Relaxed surfaces of LiCuO2 (P21/c)

Miller indices refer to the conventional cell with roughly a = 12.3 Å, b = 7.7 Å, c = 6.2 Å, beta = 99.2°. A slab's termination, or an adsorbate's site, needn't be the most stable one. Unless it was free, the lattice is the bulk crystal's, which may come from another functional.

A (20-1) slab (48 Cu, 48 Li and 96 O atoms), relaxed in r2SCAN+U:
192
Lattice="7.708 0 0 0 16.0302 0 0 0 26.9473" pbc="T T F"
O 1.977 11.777 7.169
O 3.731 10.067 7.278
Cu 3.809 11.913 7.29
Cu 5.708 13.888 7.328
O 7.515 13.976 7.338
O 5.591 15.722 7.283
O 5.875 7.9 7.39
Cu 1.902 9.961 7.375
O 3.855 13.755 7.429
O 7.617 6.184 7.467
Cu 7.706 8.024 7.477
O 5.635 12.047 7.496
Li 7.643 11.971 7.52
Li 1.79 13.755 7.467
O 2.061 4.019 7.609
Cu 5.794 6.085 7.605
O 1.823 8.137 7.632
O 0.073 9.855 7.575
Li 5.761 10.009 7.621
O 3.845 2.324 7.742
Cu 3.887 4.159 7.723
Li 3.855 8.07 7.709
Li 0.016 15.927 7.699
Cu 3.865 16.004 7.714
O 2.082 0.333 7.799
Cu 2.009 2.175 7.767
Li 5.867 2.213 7.788
O 3.965 6.001 7.833
Li 1.936 6.133 7.823
Li 0.059 4.197 7.941
O 5.718 4.259 7.919
O 0.191 2.129 8.063
O 1.843 13.791 9.502
O 0.102 12.044 9.613
O 4.02 15.965 9.579
O 5.938 1.688 9.656
O 5.673 9.962 9.681
Cu 0 13.89 9.694
O 3.947 8.232 9.774
Cu 1.932 11.979 9.831
Li 3.877 13.901 9.809
O 7.665 15.715 9.822
Li 1.97 15.828 9.796
Cu 5.852 15.881 9.769
Cu 0.021 2.052 9.931
O 1.816 6.118 9.893
Li 0.007 10.066 9.908
Cu 3.846 10.072 9.914
Li 5.779 12.007 9.895
Li 3.844 2.091 9.963
Li 5.72 4.301 10.047
O 0.043 4.433 10.044
Li 3.845 6.207 10.017
Cu 5.774 8.153 10.017
O 5.888 14.051 10.034
Cu 1.874 4.269 10.144
Cu 7.695 6.256 10.13
Li 1.926 8.162 10.117
O 3.751 11.897 10.099
O 1.803 2.43 10.234
O 2.032 10.178 10.191
O 7.594 8.088 10.299
O 3.689 4.203 10.435
O 5.87 6.344 10.389
O 7.544 1.984 11.788
O 2.012 15.858 11.831
O 3.736 14.119 11.949
O 5.652 3.753 11.983
O 5.89 12.004 12.042
O 3.898 1.751 12.129
Cu 5.722 1.915 12.071
Cu 3.84 15.959 12.07
Li 1.874 1.874 12.152
O 7.612 10.292 12.166
Cu 1.915 14.047 12.195
Li 5.78 14.05 12.209
Li 7.685 15.981 12.163
O 5.662 0.078 12.338
Li 0.008 4.114 12.299
Cu 3.865 4.12 12.292
O 2.055 8.155 12.262
Cu 0.001 12.127 12.299
Li 3.852 12.125 12.296
Li 5.848 6.354 12.43
Li 0.026 8.269 12.418
Li 1.935 10.207 12.391
Cu 5.793 10.205 12.402
Cu 2.002 6.316 12.521
O 3.826 6.483 12.477
Cu 3.876 8.3 12.525
O 0.099 13.958 12.458
O 2.075 4.482 12.59
O 1.818 12.247 12.559
O 3.972 10.135 12.66
O 0.184 6.246 12.797
O 5.7 8.397 12.768
O 1.846 1.883 14.179
O 4.038 4.034 14.15
O 0.118 0.145 14.287
Cu 0.022 1.98 14.423
Cu 5.856 3.963 14.426
O 5.929 5.798 14.357
O 5.672 14.063 14.388
Cu 1.939 0.075 14.545
Li 3.88 2.011 14.53
O 7.68 3.797 14.471
Li 1.994 3.926 14.517
O 3.953 12.352 14.489
Li 5.789 0.072 14.556
Li 3.862 6.165 14.649
O 1.808 10.202 14.61
Cu 3.855 14.183 14.648
O 5.909 2.125 14.685
Cu 0.011 6.16 14.655
Li 1.926 12.26 14.738
Li 7.706 14.185 14.651
Li 5.728 8.406 14.795
O 0.044 8.529 14.818
Li 3.831 10.329 14.784
Cu 5.769 12.263 14.752
O 3.758 16.018 14.782
Cu 1.868 8.365 14.877
Cu 7.694 10.351 14.877
O 2.036 14.306 14.905
O 1.798 6.527 14.964
O 7.59 12.191 14.998
O 5.866 10.452 15.116
O 3.69 8.296 15.159
O 7.543 6.077 16.512
O 3.74 2.192 16.649
O 2.016 3.936 16.558
O 5.657 7.85 16.713
O 5.886 0.101 16.756
Li 5.78 2.118 16.83
Cu 3.841 4.024 16.817
Cu 5.728 6.011 16.803
O 7.605 14.413 16.848
Cu 1.92 2.127 16.93
Li 7.699 4.073 16.93
O 3.897 5.847 16.903
Li 1.866 5.979 16.9
O 2.034 12.259 16.913
Li 3.861 0.213 17.039
Cu 7.7 0.207 17.034
Cu 3.875 8.228 17.016
Li 7.698 8.189 16.984
O 5.67 4.162 17.054
O 3.811 10.595 17.125
Li 0.023 12.409 17.138
Li 1.925 14.303 17.052
Cu 5.786 14.331 17.116
O 0.093 2.048 17.173
Cu 1.998 10.429 17.178
Li 5.824 10.482 17.151
O 1.82 0.318 17.267
O 2.084 8.592 17.291
Cu 3.854 12.42 17.253
O 3.956 14.266 17.334
O 0.166 10.345 17.368
O 5.697 12.519 17.445
O 4.045 8.151 18.884
O 1.864 6.021 19.029
Li 3.913 6.083 19.006
Li 5.79 4.147 19.124
O 0.111 4.279 19.115
O 5.936 9.946 19.149
Li 0.001 2.21 19.238
Cu 0.033 6.121 19.224
O 7.699 7.956 19.205
Li 2.013 8.067 19.159
Cu 5.863 8.105 19.18
Cu 0.011 10.306 19.233
Li 3.87 10.383 19.248
Li 1.907 0.271 19.327
O 5.677 2.142 19.316
Cu 1.94 4.195 19.343
O 5.915 6.261 19.339
O 3.927 0.425 19.372
Li 3.789 14.339 19.427
Cu 3.852 2.256 19.47
O 3.763 4.096 19.48
O 0.001 12.555 19.519
Li 5.644 12.555 19.481
O 1.781 14.263 19.451
Cu 5.756 0.319 19.573
O 2.021 2.38 19.557
O 3.661 12.334 19.609
Cu 1.854 12.422 19.619
O 7.585 0.213 19.67
O 1.737 10.588 19.664
Cu 7.663 14.397 19.658
O 5.831 14.533 19.778

A (10-1) slab (32 Cu, 32 Li and 64 O atoms), relaxed in r2SCAN+U with the first 48 atoms held:
128
Lattice="7.708 0 0 0 12.8187 0 0 0 26.9632" pbc="T T F"
O 7.61 7.887 11.201
Li 1.932 7.715 11.387
Cu 5.792 7.715 11.402
O 5.923 2.89 11.587
O 3.971 7.559 11.618
O 5.891 9.522 11.723
Cu 0 3.128 12.006
Li 3.854 3.128 12.006
Cu 0 9.538 12.006
Li 3.854 9.538 12.006
O 1.817 9.553 12.29
O 1.785 3.366 12.426
O 3.737 11.517 12.395
Cu 1.916 11.36 12.61
Li 5.776 11.361 12.626
O 0.098 11.189 12.811
O 2.01 0.356 12.93
Cu 1.858 5.099 13.036
Li 5.724 5.162 12.972
O 0.034 5.27 13.053
Cu 3.837 0.358 13.194
Li 7.68 0.348 13.314
O 3.676 4.936 13.264
O 5.656 0.395 13.487
O 1.802 6.904 13.477
Li 3.826 6.951 13.649
O 7.53 2.363 13.699
Cu 7.691 6.941 13.769
O 3.888 2.029 13.911
Cu 5.712 2.2 13.927
Li 1.87 2.138 13.991
O 5.864 6.943 14.034
O 3.952 8.929 14.152
Li 1.922 8.757 14.337
Cu 5.77 8.758 14.353
O 5.639 3.933 14.537
O 7.591 8.602 14.569
O 5.671 10.565 14.673
Li 0 4.171 14.957
Cu 3.854 4.171 14.957
Li 0 10.58 14.957
Cu 3.854 10.58 14.957
O 2.037 10.596 15.241
O 0.117 12.559 15.346
O 2.069 4.409 15.377
Cu 1.938 12.403 15.561
Li 5.786 12.403 15.577
O 3.756 12.232 15.762
Li 5.77 3.162 7.259
O 1.799 5.083 7.31
O 0.112 3.25 7.371
O 3.699 3.053 7.473
Cu 1.911 3.227 7.491
Cu 0.006 5.045 7.691
Li 3.87 4.961 7.963
O 5.902 5.017 7.981
Cu 5.792 6.818 8.306
O 7.62 6.771 8.263
O 3.962 6.87 8.344
Li 1.916 6.717 8.552
O 5.67 2.2 8.839
O 5.673 8.572 8.782
Cu 3.861 8.564 9.008
Cu 3.905 2.161 9.079
Li 7.622 2.278 9.17
Li 7.705 8.493 9.204
O 2.045 2.348 9.325
O 2.047 8.543 9.282
O 0.119 10.437 9.523
Cu 1.945 10.343 9.597
O 3.769 10.228 9.75
Li 5.807 10.282 9.806
Li 5.837 4.014 9.877
O 1.85 12.119 9.973
Cu 1.976 4.076 10.091
O 3.797 4.274 10.056
Cu 0.026 12.139 10.182
O 0.171 3.939 10.344
Li 3.906 12.081 10.426
O 2.028 5.879 10.519
O 5.917 12.175 10.486
O 4.019 1.294 10.704
O 7.685 1.017 10.843
Cu 3.87 5.925 10.797
Li 1.985 1.02 10.935
Cu 5.856 1.164 10.891
Li 7.705 5.841 10.951
O 5.697 5.906 11.074
O 1.843 1.393 15.889
Li 3.851 1.458 16.013
Li 5.839 6.279 16.028
Cu 2.002 6.135 16.072
O 3.831 6.282 16.12
Cu 0.016 1.375 16.166
O 0.165 6.006 16.26
O 5.882 1.42 16.444
O 2.063 7.943 16.478
Li 0.052 8.037 16.538
O 4.025 3.361 16.619
Cu 3.88 7.979 16.782
O 7.651 3.026 16.907
Cu 5.83 3.223 16.872
O 5.704 7.999 16.991
Li 1.983 3.286 17.086
Li 1.953 9.836 17.157
O 7.623 9.89 17.213
O 3.973 9.681 17.44
Cu 5.799 9.775 17.366
O 5.899 4.951 17.638
O 5.901 11.575 17.681
Li 3.768 5.021 17.793
Li 3.851 11.625 17.759
Cu 0.051 5.138 17.884
Cu 0.007 11.554 17.955
O 1.816 5.099 18.124
O 1.819 11.547 18.181
Li 5.77 0.583 18.411
O 0.108 0.43 18.619
Cu 1.938 0.482 18.657
O 3.766 0.528 18.7
Li 0.016 2.338 19.001
O 2.048 2.283 18.982
Cu 3.86 2.255 19.272
Cu 5.765 4.072 19.472
O 7.553 4.246 19.49
O 3.966 4.05 19.592
O 5.653 2.217 19.653
Li 1.916 4.137 19.704

A (101) slab (48 Cu, 48 Li and 96 O atoms), relaxed in r2SCAN+U with the first 100 atoms held:
192
Lattice="7.708 0 0 0 14.6324 0 0 0 30.4466" pbc="T T F"
Li 0 0 11.346
Cu 3.854 0 11.346
Li 0 7.316 11.346
Cu 3.854 7.316 11.346
O 2.037 7.096 11.526
O 7.674 12.446 11.584
Li 1.984 12.445 11.72
Cu 5.85 12.534 11.732
O 4.032 12.815 11.729
O 2.069 14.435 11.786
O 3.971 4.696 12.105
Li 1.932 4.974 12.094
Cu 5.792 4.963 12.104
O 7.61 5.226 12.123
O 2.01 10.485 12.24
Cu 3.837 10.273 12.398
Li 7.68 10.17 12.461
O 5.656 10.059 12.601
O 1.802 2.809 12.675
Li 3.826 2.698 12.815
Cu 7.691 2.595 12.878
O 5.864 2.383 13.036
O 3.756 7.643 13.153
Cu 1.938 7.906 13.173
Li 5.786 7.894 13.182
O 0.117 8.172 13.171
O 0.178 0.053 13.548
Cu 1.996 0.334 13.544
O 5.923 13.066 13.491
Li 5.838 0.423 13.557
O 3.82 0.422 13.692
O 5.891 5.772 13.751
Cu 0 5.552 13.931
Li 3.854 5.552 13.931
Cu 0 12.868 13.931
Li 3.854 12.868 13.931
O 1.817 5.332 14.111
O 3.888 10.682 14.169
Li 1.87 10.681 14.305
Cu 5.712 10.77 14.317
O 7.53 11.051 14.314
O 1.785 12.67 14.371
O 7.591 2.932 14.69
Li 1.922 3.21 14.679
Cu 5.77 3.198 14.689
O 3.952 3.461 14.708
O 1.844 8.721 14.825
Li 3.882 8.406 15.046
Cu 0.017 8.509 14.983
O 5.906 8.295 15.186
O 2.052 1.045 15.261
Li 0.028 0.934 15.4
Cu 3.871 0.831 15.463
O 5.698 0.619 15.621
O 0.098 5.878 15.738
Cu 1.916 6.142 15.758
Li 5.776 6.13 15.767
O 3.737 6.408 15.757
O 5.639 11.302 16.076
O 3.676 12.922 16.133
Cu 1.858 13.202 16.13
Li 5.724 13.291 16.142
O 5.671 4.008 16.336
O 0.034 13.29 16.277
Li 0 3.788 16.516
Cu 3.854 3.788 16.516
Li 0 11.104 16.516
Cu 3.854 11.104 16.516
O 2.037 3.568 16.696
O 7.674 8.918 16.754
Li 1.984 8.917 16.89
Cu 5.85 9.006 16.902
O 4.032 9.286 16.899
O 2.069 10.906 16.956
O 3.971 1.168 17.275
Li 1.932 1.446 17.264
Cu 5.792 1.434 17.274
O 7.61 1.697 17.293
O 2.01 6.957 17.411
Li 7.68 6.642 17.632
Cu 3.837 6.745 17.568
O 5.656 6.53 17.771
O 1.802 13.913 17.846
Cu 7.691 13.699 18.049
Li 3.826 13.802 17.985
O 5.864 13.487 18.206
O 3.756 4.114 18.324
Cu 1.938 4.377 18.343
O 0.117 4.644 18.342
Li 5.786 4.365 18.353
O 5.923 9.538 18.661
O 0.178 11.157 18.718
Cu 1.996 11.438 18.715
Li 5.838 11.527 18.727
O 5.891 2.243 18.921
O 3.82 11.526 18.862
Cu 0 2.024 19.101
Li 3.854 2.024 19.101
Cu 0 9.34 19.101
Li 3.854 9.34 19.101
O 2.011 12.736 7.232
Li 7.641 13.055 7.435
Cu 3.818 12.859 7.526
O 5.628 13.069 7.51
O 3.747 10.981 7.555
Cu 1.94 11.035 7.895
Li 5.698 11.071 8.031
O 0.049 11.03 8.143
O 5.862 8.987 8.25
Li 5.805 3.673 8.484
O 5.912 1.823 8.594
O 0.166 3.419 8.562
O 3.767 3.655 8.609
Cu 7.672 9.148 8.557
Cu 1.96 3.506 8.705
Li 3.867 9.16 8.665
O 1.856 9.324 8.721
O 3.842 14.276 8.724
Li 3.956 1.62 8.844
Cu 7.663 1.591 8.754
Li 1.872 13.939 9.05
Cu 5.668 14.169 9.015
O 7.527 14.39 8.964
O 1.805 1.552 9.1
O 7.57 7.402 9.122
Cu 5.767 7.517 9.415
Li 1.915 6.8 9.519
O 3.957 7.285 9.5
Cu 0.024 11.827 9.888
O 1.804 12.18 9.857
O 2.078 4.868 9.999
O 5.872 11.742 10.034
Li 3.785 11.823 10.052
Cu 3.871 4.398 10.279
O 5.682 4.126 10.449
Li 7.676 4.119 10.396
Cu 1.911 9.791 10.553
O 3.774 9.944 10.574
Li 5.727 2.102 10.716
O 0.135 9.558 10.718
Li 5.887 9.916 10.687
O 5.61 0.125 10.805
O 3.676 1.793 10.961
Cu 1.867 2.017 10.968
O 0.048 2.164 11.109
O 5.685 7.161 11.229
O 1.831 2.179 19.217
O 3.902 7.176 19.338
Cu 5.721 7.323 19.479
O 7.53 7.546 19.485
O 1.756 9.215 19.642
Li 1.873 7.238 19.731
O 3.989 14.414 19.728
Li 2.033 14.057 19.759
O 7.628 14.028 19.872
Cu 5.765 14.181 19.894
O 1.828 5.214 19.998
Li 3.822 5.221 20.051
Cu 0.017 4.942 20.167
O 5.932 4.472 20.448
Li 7.639 12.149 20.394
O 2.018 12.23 20.413
O 5.658 11.792 20.59
Cu 3.878 12.146 20.559
O 0.103 2.055 20.947
Li 5.769 2.54 20.928
Cu 1.913 1.823 21.031
O 3.716 1.938 21.325
O 5.659 7.787 21.347
Cu 1.814 9.804 21.432
Li 5.726 10.033 21.397
O 3.673 9.582 21.482
Li 0.102 7.72 21.602
O 5.71 0.016 21.726
Cu 5.814 5.834 21.742
Cu 3.809 7.749 21.693
O 7.696 9.696 21.723
Li 0.014 0.18 21.782
O 7.621 5.685 21.837
Cu 3.818 0.191 21.889
O 4.02 5.921 21.885
O 2.058 7.517 21.852
Li 1.951 5.667 21.962
O 2.008 0.353 22.197
O 3.903 12.942 22.303
Li 1.844 12.901 22.416
Cu 5.794 12.937 22.551
O 1.774 10.903 22.937
Cu 7.672 11.113 22.921
O 7.601 12.991 22.892
Li 3.787 10.917 23.012
O 5.865 11.236 23.215

A (101) slab (64 Cu, 64 Li and 128 O atoms), relaxed in r2SCAN+U with the first 100 atoms held:
256
Lattice="7.708 0 0 0 14.6324 0 0 0 35.6169" pbc="T T F"
Cu 0 5.552 13.931
Li 3.854 5.552 13.931
Cu 0 12.868 13.931
Li 3.854 12.868 13.931
O 1.817 5.332 14.111
O 3.888 10.682 14.169
Li 1.87 10.681 14.305
Cu 5.712 10.77 14.317
O 7.53 11.051 14.314
O 1.785 12.67 14.371
O 7.591 2.932 14.69
Li 1.922 3.21 14.679
Cu 5.77 3.198 14.689
O 3.952 3.461 14.708
O 1.844 8.721 14.825
Li 3.882 8.406 15.046
Cu 0.017 8.509 14.983
O 5.906 8.295 15.186
O 2.052 1.045 15.261
Li 0.028 0.934 15.4
Cu 3.871 0.831 15.463
O 5.698 0.619 15.621
O 0.098 5.878 15.738
Cu 1.916 6.142 15.758
Li 5.776 6.13 15.767
O 3.737 6.408 15.757
O 5.639 11.302 16.076
O 3.676 12.922 16.133
Cu 1.858 13.202 16.13
Li 5.724 13.291 16.142
O 5.671 4.008 16.336
O 0.034 13.29 16.277
Li 0 3.788 16.516
Cu 3.854 3.788 16.516
Li 0 11.104 16.516
Cu 3.854 11.104 16.516
O 2.037 3.568 16.696
O 7.674 8.918 16.754
Li 1.984 8.917 16.89
Cu 5.85 9.006 16.902
O 4.032 9.286 16.899
O 2.069 10.906 16.956
O 3.971 1.168 17.275
Li 1.932 1.446 17.264
Cu 5.792 1.434 17.274
O 7.61 1.697 17.293
O 2.01 6.957 17.411
Li 7.68 6.642 17.632
Cu 3.837 6.745 17.568
O 5.656 6.53 17.771
O 1.802 13.913 17.846
Cu 7.691 13.699 18.049
Li 3.826 13.802 17.985
O 5.864 13.487 18.206
O 3.756 4.114 18.324
Cu 1.938 4.377 18.343
O 0.117 4.644 18.342
Li 5.786 4.365 18.353
O 5.923 9.538 18.661
O 0.178 11.157 18.718
Cu 1.996 11.438 18.715
Li 5.838 11.527 18.727
O 5.891 2.243 18.921
O 3.82 11.526 18.862
Cu 0 2.024 19.101
Li 3.854 2.024 19.101
Cu 0 9.34 19.101
Li 3.854 9.34 19.101
O 1.817 1.804 19.281
O 3.888 7.154 19.34
Li 1.87 7.153 19.475
Cu 5.712 7.242 19.487
O 7.53 7.522 19.484
O 1.785 9.142 19.541
Li 1.922 14.314 19.849
O 7.591 14.036 19.86
Cu 5.77 14.302 19.859
O 3.952 14.565 19.878
O 1.844 5.192 19.996
Li 3.882 4.877 20.217
Cu 0.017 4.98 20.154
O 5.906 4.766 20.356
O 2.052 12.149 20.431
Cu 3.871 11.935 20.634
Li 0.028 12.038 20.57
O 5.698 11.723 20.791
O 0.098 2.35 20.909
Cu 1.916 2.613 20.928
Li 5.776 2.601 20.938
O 3.737 2.88 20.927
O 5.639 7.773 21.246
O 3.676 9.393 21.303
Cu 1.858 9.674 21.3
Li 5.724 9.763 21.312
O 0.034 9.762 21.448
O 5.671 0.479 21.506
Li 0 0.26 21.686
Cu 3.854 0.26 21.686
Li 0 7.576 21.686
Cu 3.854 7.576 21.686
O 1.988 12.79 7.249
Li 7.616 13.091 7.419
O 3.716 11.014 7.548
Cu 3.798 12.894 7.517
O 5.605 13.095 7.491
Cu 1.919 11.096 7.917
Li 5.676 11.128 8.044
O 5.865 9.061 8.227
O 0.033 11.11 8.17
Li 5.792 3.679 8.468
O 5.889 1.831 8.589
O 0.141 3.433 8.559
O 3.745 3.655 8.578
Cu 7.663 9.235 8.553
Cu 7.641 1.604 8.736
Cu 1.937 3.513 8.699
Li 3.855 9.227 8.657
O 1.833 9.397 8.748
O 3.825 14.29 8.732
Li 3.937 1.635 8.831
O 7.509 14.403 8.944
Li 1.847 13.963 9.04
Cu 5.652 14.182 9.005
O 1.786 1.57 9.056
O 7.575 7.494 9.115
Cu 5.768 7.581 9.378
Li 1.894 6.845 9.465
O 3.963 7.361 9.451
O 2.07 4.929 9.928
Cu 7.704 11.901 9.92
O 1.781 12.225 9.912
O 5.842 11.796 10.051
Li 3.748 11.871 10.092
Cu 3.852 4.442 10.223
O 5.656 4.147 10.416
Li 7.658 4.111 10.401
Cu 1.905 9.852 10.583
O 3.768 9.981 10.58
Li 5.711 2.099 10.698
Li 5.884 9.99 10.712
O 5.588 0.112 10.795
O 0.12 9.659 10.762
O 3.664 1.77 10.926
Cu 1.851 2.006 10.934
O 0.029 2.147 11.098
O 5.695 7.195 11.188
Li 0.009 7.727 11.211
Cu 3.858 7.383 11.294
Cu 3.831 14.603 11.325
Li 7.667 14.587 11.349
O 2.015 7.265 11.43
O 7.619 12.593 11.596
Li 1.922 12.492 11.806
Cu 5.81 12.574 11.759
O 3.989 12.815 11.783
O 2.049 14.473 11.793
O 3.934 4.816 12.022
Cu 5.778 5.024 12.049
Li 1.92 5.177 12.02
O 7.62 5.117 12.129
O 2.038 10.467 12.307
Cu 3.852 10.262 12.412
O 1.806 2.777 12.626
O 5.665 10.023 12.622
Li 7.706 10.104 12.574
Li 3.852 2.727 12.753
Cu 7.686 2.583 12.873
O 5.862 2.385 13.037
O 3.748 7.618 13.126
Cu 1.937 7.942 13.147
Li 5.782 7.859 13.186
O 0.113 8.153 13.184
Cu 1.994 0.353 13.548
O 5.914 13.086 13.521
O 0.174 0.06 13.56
Li 5.831 0.441 13.588
O 3.819 0.429 13.692
O 5.892 5.776 13.736
O 2.038 0.035 21.881
O 7.673 5.383 21.925
Li 1.977 5.371 22.029
Cu 5.848 5.459 22.068
O 4.028 5.752 22.057
O 2.06 7.358 22.096
O 3.967 12.29 22.433
Li 1.928 12.584 22.431
Cu 5.791 12.502 22.47
O 7.602 12.826 22.491
O 2.008 3.427 22.58
Cu 3.832 3.228 22.744
Li 7.706 3.085 22.864
O 5.66 3.034 22.991
Li 3.852 10.34 23.043
O 1.811 10.421 22.995
Cu 7.706 10.182 23.205
O 5.892 9.976 23.31
O 3.766 0.694 23.488
Li 5.774 0.635 23.597
Cu 1.924 0.788 23.568
O 0.08 0.995 23.595
O 5.903 5.971 23.824
O 0.136 7.629 23.834
Li 5.776 7.952 23.811
Cu 1.956 7.869 23.858
O 3.765 7.851 24.021
O 5.869 13.179 24.187
Cu 7.685 5.841 24.292
Li 3.813 5.857 24.268
Cu 0.004 13.061 24.323
Li 3.863 12.717 24.406
O 1.841 13.249 24.429
O 3.883 3.665 24.518
Cu 5.705 3.806 24.683
O 7.518 4.041 24.691
O 1.734 5.7 24.821
Li 1.857 3.713 24.919
Li 2.03 10.453 24.905
O 3.974 10.785 24.854
O 7.622 10.463 25.036
Cu 5.759 10.592 25.034
O 1.802 1.665 25.201
Li 3.804 1.701 25.216
Cu 7.706 1.37 25.394
Li 7.602 8.572 25.525
O 1.988 8.648 25.565
O 5.924 0.883 25.689
O 5.635 8.219 25.705
Cu 3.85 8.543 25.697
Cu 1.914 12.863 26.239
O 0.109 13.083 26.166
Li 5.748 13.598 26.152
O 3.721 12.95 26.501
O 5.639 4.241 26.56
Cu 1.798 6.262 26.612
Li 5.701 6.481 26.577
O 3.655 6.041 26.673
Li 0.083 4.177 26.786
Cu 5.791 2.298 26.918
Cu 3.787 4.207 26.881
O 7.679 6.153 26.885
O 5.687 11.047 26.869
O 7.599 2.156 27.039
O 2.035 3.981 27.027
Li 0.001 11.217 26.96
Li 1.938 2.132 27.149
O 3.995 2.379 27.058
Cu 3.809 11.209 27.064
O 3.886 9.334 27.447
O 2.011 11.382 27.39
Li 1.822 9.315 27.573
Cu 5.772 9.348 27.7
O 1.751 7.349 28.126
Cu 7.652 7.55 28.099
O 7.57 9.43 28.069
Li 3.762 7.353 28.198
O 5.842 7.654 28.367

A (010) slab (32 Cu, 32 Li and 64 O atoms), relaxed in r2SCAN+U with the first 60 atoms held:
128
Lattice="6.2595 0 0 1.9885 12.0862 0 0 0 27.949" pbc="T T F"
Li 4.671 1.596 11.008
O 6.207 2.921 10.983
Cu 6.746 10.571 10.996
Li 1.542 1.596 11.123
O 3.077 2.921 11.148
Cu 2.171 4.526 11.055
Cu 5.301 4.526 11.077
Li 2.932 7.555 11.061
Li 6.062 7.555 11.07
Cu 3.617 10.571 11.135
O 4.396 6.123 11.176
O 4.633 9.016 11.19
O 2.463 12.002 11.207
O 6.907 10.801 12.814
O 2.02 4.307 12.875
O 5.433 4.755 12.895
Cu 0 0 12.993
Li 3.13 0 12.993
O 4.559 1.671 13.026
Cu 3.327 3.008 12.976
Li 6.567 3.057 13.021
Li 0.994 6.043 12.993
Cu 4.124 6.043 12.993
Li 1.681 9.029 12.965
Cu 4.921 9.079 13.01
O 3.689 10.415 12.959
O 2.815 7.332 13.09
O 6.228 7.779 13.11
O 1.341 1.285 13.171
O 5.785 0.085 14.778
O 3.615 3.07 14.795
O 3.852 5.963 14.81
O 5.171 9.165 14.837
Cu 4.631 1.515 14.85
Li 2.186 4.531 14.915
Li 5.316 4.531 14.924
Cu 2.947 7.56 14.909
Cu 6.077 7.56 14.931
Li 6.706 10.491 14.862
Cu 1.502 1.515 14.989
O 6.745 3.07 15.044
O 6.981 5.963 15.03
O 2.041 9.165 15.002
Li 3.577 10.491 14.977
O 2.655 0.085 15.061
O 4.471 1.285 16.668
O 5.945 7.332 16.749
O 3.098 7.779 16.729
Li 0 0 16.847
Cu 3.13 0 16.847
O 1.429 1.671 16.813
Li 3.437 3.057 16.819
Cu 0.994 6.043 16.847
Li 4.124 6.043 16.847
Cu 1.792 9.079 16.83
Cu 6.456 3.008 16.864
O 2.303 4.755 16.944
Li 4.811 9.029 16.875
O 6.819 10.415 16.88
O 5.15 4.307 16.964
O 4.218 6.348 6.805
O 6.226 0.533 7.049
O 3.152 2.538 7.041
Cu 1.56 1.503 7.126
O 4.955 8.9 7.12
Cu 4.72 1.566 7.203
Cu 3.197 7.779 7.155
Li 6.518 10.089 7.236
O 6.657 3.031 7.3
Li 1.945 4.245 7.26
Li 5.453 4.677 7.297
Cu 5.768 7.305 7.33
O 2.078 9.195 7.293
Li 3.528 10.517 7.299
O 4.656 12.076 7.268
O 6.958 5.918 7.354
O 4.432 1.197 8.982
Li 0.08 0.077 9.123
Li 3.14 2.792 9.124
Cu 1.074 6.081 9.145
O 6.343 7.616 9.073
O 3.092 7.707 9.072
Cu 1.815 9.07 9.131
O 6.877 10.453 9.146
Cu 5.062 12.043 9.089
Cu 6.445 2.987 9.159
O 5.161 4.348 9.229
O 2.283 4.695 9.205
Li 3.883 5.87 9.209
Li 4.774 8.978 9.196
O 1.402 1.683 9.274
O 3.749 10.761 9.301
O 5.566 11.983 10.889
O 1.322 6.146 10.965
O 1.542 9.054 10.965
O 3.807 10.793 17.033
O 5.586 12.022 18.629
Li 4.652 1.604 18.701
O 6.224 2.928 18.696
O 1.247 6.146 18.696
O 4.335 6.054 18.685
Li 2.779 7.384 18.711
O 1.553 9.037 18.67
Cu 6.706 10.56 18.724
Cu 5.277 4.521 18.772
Cu 2.313 4.649 18.787
Li 5.801 7.399 18.756
Cu 3.638 10.531 18.847
O 2.501 11.966 18.845
Li 1.542 1.62 18.876
O 3.029 2.943 18.887
O 4.894 9.175 18.924
O 6.903 10.893 20.538
Cu 6.248 0.067 20.589
Li 3.248 0.234 20.636
Cu 3.64 3.214 20.636
O 5.296 4.585 20.648
Cu 4.347 8.629 20.645
O 3.431 10.176 20.63
O 4.582 1.725 20.719
Li 6.283 2.69 20.707
O 2.591 4.774 20.672
Li 7.002 5.965 20.708
Li 1.738 9.232 20.659
O 1.29 1.222 20.84
Cu 4.05 6.017 20.873
O 5.444 7.209 20.923
O 2.937 7.46 21.157
